Relaxed structures: P-3m1 Nd2O2Se(01-11) on Pbca PdS2(001)

4 cells of Nd2O2Se(01-11) on 4 of PdS2(001), with [2-1-10] along [110]; the film is strained by −0.1% and −2.4% in the plane and +1.1% along its normal. The learned potential PET-MAD placed the film on the substrate, for up to three pairs of terminations. DFT then relaxed up to 6 Å on each side of the interface, with the rest of the substrate held and the rest of the film rigid, and the same atoms of each slab alone.

The interface (48 Nd, 48 O, 48 Pd, 96 S and 24 Se atoms), relaxed in r2SCAN+rVV10:
264
Lattice="5.4799 5.5589 0 -10.9599 11.1177 0 0 0 53.76" pbc="T T F"
S -0.57 4.926 6.98
S -2.167 7.708 6.98
S 3.313 7.708 6.98
S -6.05 10.484 6.98
S -0.57 10.484 6.98
S -7.647 13.266 6.98
S -2.167 13.266 6.98
S -6.05 16.043 6.98
Pd -0.007 2.764 7.629
Pd -2.731 5.544 7.626
Pd 2.749 5.544 7.626
Pd -5.487 8.323 7.629
Pd -0.007 8.323 7.629
Pd -8.211 11.103 7.626
Pd -2.731 11.103 7.626
Pd -5.487 13.882 7.629
S 0.579 0.596 8.212
S -3.316 3.379 8.212
S 2.164 3.379 8.212
S -4.901 6.155 8.212
S 0.579 6.155 8.212
S -8.796 8.938 8.212
S -3.316 8.938 8.212
S -4.901 11.714 8.212
S -0.577 3.392 10.722
S -2.163 6.173 10.722
S 3.317 6.173 10.722
S -6.056 8.951 10.722
S -0.576 8.951 10.722
S -7.643 11.732 10.722
S -2.163 11.732 10.722
S -6.056 14.509 10.722
Pd 0 0 11.329
Pd -2.74 2.779 11.329
Pd 2.74 2.779 11.329
Pd -5.48 5.559 11.329
Pd 0 5.559 11.329
Pd -8.22 8.338 11.329
Pd -2.74 8.338 11.329
Pd -5.48 11.118 11.329
S 0.574 2.168 11.946
S -3.314 4.947 11.946
S 2.166 4.947 11.946
S -4.906 7.727 11.946
S 0.574 7.727 11.946
S -8.794 10.506 11.946
S -3.314 10.506 11.946
S -4.906 13.285 11.946
S -0.574 4.947 14.484
S -2.166 7.726 14.484
S 3.314 7.727 14.484
S -6.054 10.506 14.484
S -0.574 10.506 14.484
S -7.646 13.285 14.484
S -2.166 13.285 14.484
S -6.054 16.065 14.484
Pd 0 2.779 15.101
Pd -2.74 5.559 15.101
Pd 2.74 5.559 15.101
Pd -5.48 8.338 15.101
Pd 0 8.338 15.101
Pd -8.22 11.118 15.101
Pd -2.74 11.118 15.101
Pd -5.48 13.897 15.101
S 0.574 0.612 15.717
S -3.314 3.391 15.717
S 2.166 3.391 15.717
S -4.906 6.171 15.717
S 0.574 6.171 15.717
S -8.794 8.95 15.717
S -3.314 8.95 15.717
S -4.906 11.73 15.717
S -0.574 3.391 18.255
S -2.166 6.171 18.255
S 3.314 6.171 18.255
S -6.054 8.95 18.255
S -0.574 8.95 18.255
S -7.646 11.729 18.255
S -2.166 11.729 18.255
S -6.054 14.509 18.255
Pd 0 0 18.872
Pd -2.74 2.779 18.872
Pd 2.74 2.779 18.872
Pd -5.48 5.559 18.872
Pd 0 5.559 18.872
Pd -8.22 8.338 18.872
Pd -2.74 8.338 18.872
Pd -5.48 11.118 18.872
S 0.574 2.168 19.489
S -3.314 4.947 19.489
S 2.166 4.947 19.489
S -4.906 7.727 19.489
S 0.574 7.727 19.489
S -8.794 10.506 19.489
S -3.314 10.506 19.489
S -4.906 13.285 19.489
S -0.574 4.947 22.026
S -2.166 7.726 22.026
S 3.314 7.727 22.026
S -6.054 10.506 22.026
S -0.574 10.506 22.026
S -7.646 13.285 22.026
S -2.166 13.285 22.026
S -6.054 16.065 22.026
Pd 0 2.781 22.639
Pd -2.74 5.56 22.646
Pd 2.738 5.56 22.645
Pd -5.481 8.34 22.65
Pd -8.22 11.12 22.646
Pd -2.739 11.118 22.642
Pd -5.479 13.899 22.638
Pd 0 8.338 22.654
S 0.573 0.617 23.266
S -3.312 3.394 23.271
S 2.162 3.395 23.263
S -4.904 6.173 23.271
S 0.574 6.17 23.276
S -8.798 8.954 23.259
S -3.316 8.952 23.266
S -4.9 11.736 23.257
S -0.653 8.996 25.746
S -7.646 11.788 25.7
S -0.59 3.424 25.846
S -6.042 8.966 25.78
S -2.171 11.761 25.785
S -6.093 14.597 25.77
S -2.185 6.222 25.878
S 3.317 6.187 25.86
Pd -8.218 8.377 26.341
Pd -5.498 11.149 26.33
Pd 2.739 2.808 26.425
Pd -5.512 5.596 26.423
Pd -0.018 5.595 26.445
Pd 2.699 8.357 26.359
Pd -0.009 0.042 26.49
Pd -2.781 8.381 26.51
S -4.905 13.319 26.891
S -3.379 4.926 26.995
S 0.519 7.789 27.005
S -8.754 10.548 26.976
S -3.353 10.565 27.04
S 0.575 2.201 27.096
S 2.148 4.95 27.08
S -4.966 7.77 27.163
O -1.188 4.141 29.33
O -8.07 8.248 29.307
O -5.348 11.044 29.344
O 1.553 6.92 29.393
Se -0.877 9.371 29.894
Nd -7.451 10.39 29.926
Se -10.51 10.707 29.916
Se -7.746 13.494 29.859
Nd -3.293 3.492 29.956
Nd -0.568 6.259 29.955
Se -3.597 6.592 30
Nd -4.706 13.174 29.965
Nd 0.247 2.652 30.277
Nd 2.987 5.418 30.297
Nd -6.602 6.811 30.277
Nd -3.863 9.597 30.295
O -1.829 1.983 31.098
O 0.898 4.753 31.098
O -5.967 8.911 31.091
O -3.217 11.697 31.102
O -7.806 10.797 32.246
O -3.678 3.859 32.262
O -0.935 6.639 32.26
O -5.066 13.58 32.274
Nd -3.067 6.002 33.036
Nd -0.326 8.782 33.027
Nd -9.926 10.164 33.031
Nd -7.19 12.936 33.025
Se 0.793 2.084 33.21
Se 3.529 4.863 33.21
Se -6.059 6.256 33.207
Se -3.319 9.039 33.212
Nd -2.199 2.358 33.365
Nd 0.539 5.137 33.367
Nd -6.32 9.302 33.357
Nd -3.577 12.082 33.371
O -1.587 4.506 34.139
O 1.151 7.287 34.137
O -8.444 8.672 34.138
O -5.711 11.447 34.136
O -3.4 6.336 35.396
O -0.66 9.116 35.396
O -10.249 10.506 35.396
O -7.509 13.285 35.396
Nd 1.309 1.514 36.193
Nd 4.049 4.293 36.193
Nd -5.541 5.683 36.193
Nd -2.801 8.463 36.193
Se -1.655 1.795 36.328
Se 1.085 4.574 36.328
Se -5.765 8.744 36.328
Se -3.025 11.523 36.328
Nd -1.881 4.852 36.463
Nd 0.859 7.632 36.463
Nd -8.731 9.021 36.463
Nd -5.991 11.801 36.463
O -4.023 4.201 37.262
O -1.283 6.981 37.262
O -8.133 11.15 37.262
O -5.393 13.929 37.262
O 1.012 1.861 38.532
O 3.752 4.641 38.532
O -5.838 6.03 38.532
O -3.098 8.81 38.532
Nd -1.129 1.208 39.328
Nd 1.611 3.987 39.328
Nd -5.239 8.157 39.328
Nd -2.499 10.936 39.328
Se -1.353 4.268 39.463
Se 1.387 7.048 39.463
Se -8.203 8.438 39.463
Se -5.463 11.217 39.463
Nd -4.319 4.546 39.598
Nd -1.579 7.325 39.598
Nd -8.429 11.495 39.598
Nd -5.689 14.274 39.598
O -3.721 6.675 40.397
O -0.981 9.454 40.397
O -10.571 10.844 40.397
O -7.831 13.623 40.397
O -1.426 1.555 41.667
O 1.314 4.335 41.667
O -5.536 8.504 41.667
O -2.796 11.283 41.667
Nd -0.828 3.719 42.477
Nd 1.912 6.499 42.477
Nd -7.678 7.888 42.477
Nd -4.938 10.668 42.477
Se -3.819 3.985 42.656
Se -1.079 6.764 42.656
Se -7.929 10.934 42.656
Se -5.189 13.713 42.656
Nd 0.048 0.065 42.823
Nd 2.788 2.844 42.823
Nd -4.062 7.013 42.823
Nd -1.322 9.793 42.823
O 0.656 2.217 43.638
O 3.396 4.996 43.638
O -6.194 6.386 43.638
O -3.454 9.165 43.638
O -1.169 4.089 44.796
O 1.571 6.869 44.796
O -8.019 8.258 44.796
O -5.279 11.038 44.796
Nd -3.281 3.435 45.616
Nd -0.541 6.214 45.616
Nd -7.391 10.383 45.616
Nd -4.651 13.163 45.616
Nd 0.306 2.593 46.022
Nd 3.046 5.373 46.022
Nd -6.544 6.762 46.022
Nd -3.804 9.542 46.022
Se -3.499 6.447 46.087
Se -0.759 9.226 46.087
Se -10.348 10.616 46.087
Se -7.609 13.395 46.087
O -1.835 1.979 46.632
O 0.905 4.758 46.632
O -5.945 8.927 46.632
O -3.205 11.707 46.632

The strained slab of P-3m1 Nd2O2Se(01-11) alone (48 Nd, 48 O and 24 Se atoms), relaxed in r2SCAN+rVV10:
120
Lattice="5.4799 5.5589 0 -10.9599 11.1177 0 0 0 30.72" pbc="T T F"
O -1.197 4.056 6.787
O 1.543 6.835 6.787
O -8.046 8.225 6.787
O -5.306 11.005 6.787
Se -3.636 6.535 7.344
Se -0.896 9.314 7.344
Se -10.486 10.704 7.344
Se -7.746 13.483 7.344
Nd -3.316 3.414 7.406
Nd -0.576 6.194 7.406
Nd -7.426 10.363 7.406
Nd -4.686 13.142 7.406
Nd 0.246 2.604 7.793
Nd 2.986 5.383 7.793
Nd -6.604 6.773 7.793
Nd -3.864 9.552 7.793
O -1.855 1.939 8.579
O 0.885 4.719 8.579
O -5.965 8.888 8.579
O -3.225 11.667 8.579
O -3.692 3.823 9.712
O -0.952 6.602 9.712
O -7.802 10.771 9.712
O -5.062 13.551 9.712
Nd -3.081 5.968 10.488
Nd -0.341 8.747 10.488
Nd -9.931 10.137 10.488
Nd -7.191 12.916 10.488
Se 0.782 2.057 10.69
Se 3.522 4.837 10.69
Se -6.068 6.226 10.69
Se -3.328 9.006 10.69
Nd -2.217 2.331 10.844
Nd 0.523 5.111 10.844
Nd -6.327 9.28 10.844
Nd -3.587 12.059 10.844
O -1.606 4.479 11.603
O 1.134 7.258 11.603
O -8.456 8.648 11.603
O -5.716 11.428 11.603
O -3.409 6.306 12.872
O -0.669 9.085 12.872
O -10.259 10.475 12.872
O -7.519 13.254 12.872
Nd 1.3 1.483 13.668
Nd 4.04 4.263 13.668
Nd -5.55 5.652 13.668
Nd -2.81 8.432 13.668
Se -1.664 1.764 13.804
Se 1.076 4.544 13.804
Se -5.774 8.713 13.804
Se -3.034 11.492 13.804
Nd -1.89 4.821 13.939
Nd 0.85 7.601 13.939
Nd -8.74 8.99 13.939
Nd -6 11.77 13.939
O -4.032 4.17 14.738
O -1.292 6.95 14.738
O -8.142 11.119 14.738
O -5.402 13.898 14.738
O 1.003 1.83 16.007
O 3.743 4.61 16.007
O -5.847 6 16.007
O -3.107 8.779 16.007
Nd -1.138 1.177 16.804
Nd 1.602 3.957 16.804
Nd -5.248 8.126 16.804
Nd -2.508 10.905 16.804
Se -1.362 4.238 16.939
Se 1.378 7.017 16.939
Se -8.212 8.407 16.939
Se -5.472 11.186 16.939
Nd -4.328 4.515 17.074
Nd -1.588 7.295 17.074
Nd -8.438 11.464 17.074
Nd -5.698 14.243 17.074
O -3.73 6.644 17.873
O -0.99 9.423 17.873
O -10.58 10.813 17.873
O -7.84 13.592 17.873
O -1.435 1.524 19.143
O 1.305 4.304 19.143
O -5.545 8.473 19.143
O -2.805 11.252 19.143
Nd -0.837 3.688 19.953
Nd 1.903 6.468 19.953
Nd -7.687 7.858 19.953
Nd -4.947 10.637 19.953
Se -3.828 3.954 20.132
Se -1.088 6.734 20.132
Se -7.938 10.903 20.132
Se -5.198 13.682 20.132
Nd -4.071 6.982 20.299
Nd -1.331 9.762 20.299
Nd -10.921 11.152 20.299
Nd -8.181 13.931 20.299
O 0.647 2.186 21.113
O 3.387 4.965 21.113
O -6.203 6.355 21.113
O -3.463 9.135 21.113
O -1.178 4.058 22.272
O 1.562 6.838 22.272
O -8.028 8.228 22.272
O -5.288 11.007 22.272
Nd -3.29 3.404 23.092
Nd -0.55 6.183 23.092
Nd -7.4 10.353 23.092
Nd -4.66 13.132 23.092
Nd 0.297 2.562 23.497
Nd 3.037 5.342 23.497
Nd -6.553 6.732 23.497
Nd -3.813 9.511 23.497
Se -3.508 6.416 23.563
Se -0.768 9.195 23.563
Se -10.358 10.585 23.563
Se -7.618 13.364 23.563
O -1.844 1.948 24.108
O 0.896 4.727 24.108
O -5.954 8.896 24.108
O -3.214 11.676 24.108
